Relaxed surfaces of MgTe (F-43m)

Miller indices refer to the conventional cell with roughly a = 6.5 Å. A slab's termination, or an adsorbate's site, needn't be the most stable one. Unless it was free, the lattice is the bulk crystal's, which may come from another functional.

A (110) slab (10 Mg and 10 Te atoms), relaxed in r2SCAN with the first 4 atoms held:
20
Lattice="4.5727 0 0 0 6.4667 0 0 0 34.897" pbc="T T F"
Mg 0 0 16.305
Te 2.286 1.617 16.305
Mg 2.286 3.233 18.592
Te 0 4.85 18.592
Te 2.286 1.755 6.993
Mg 0 0.464 7.702
Mg 2.286 3.215 9.345
Te 0 4.838 9.487
Te 2.286 1.628 11.697
Mg 0 6.465 11.773
Mg 2.286 3.219 14.004
Te 0 4.837 14.036
Te 2.286 1.603 20.861
Mg 0 6.452 20.893
Mg 2.286 3.232 23.124
Te 0 4.861 23.2
Te 2.286 1.605 25.41
Mg 0 6.448 25.552
Mg 2.286 3.697 27.195
Te 0 4.989 27.904
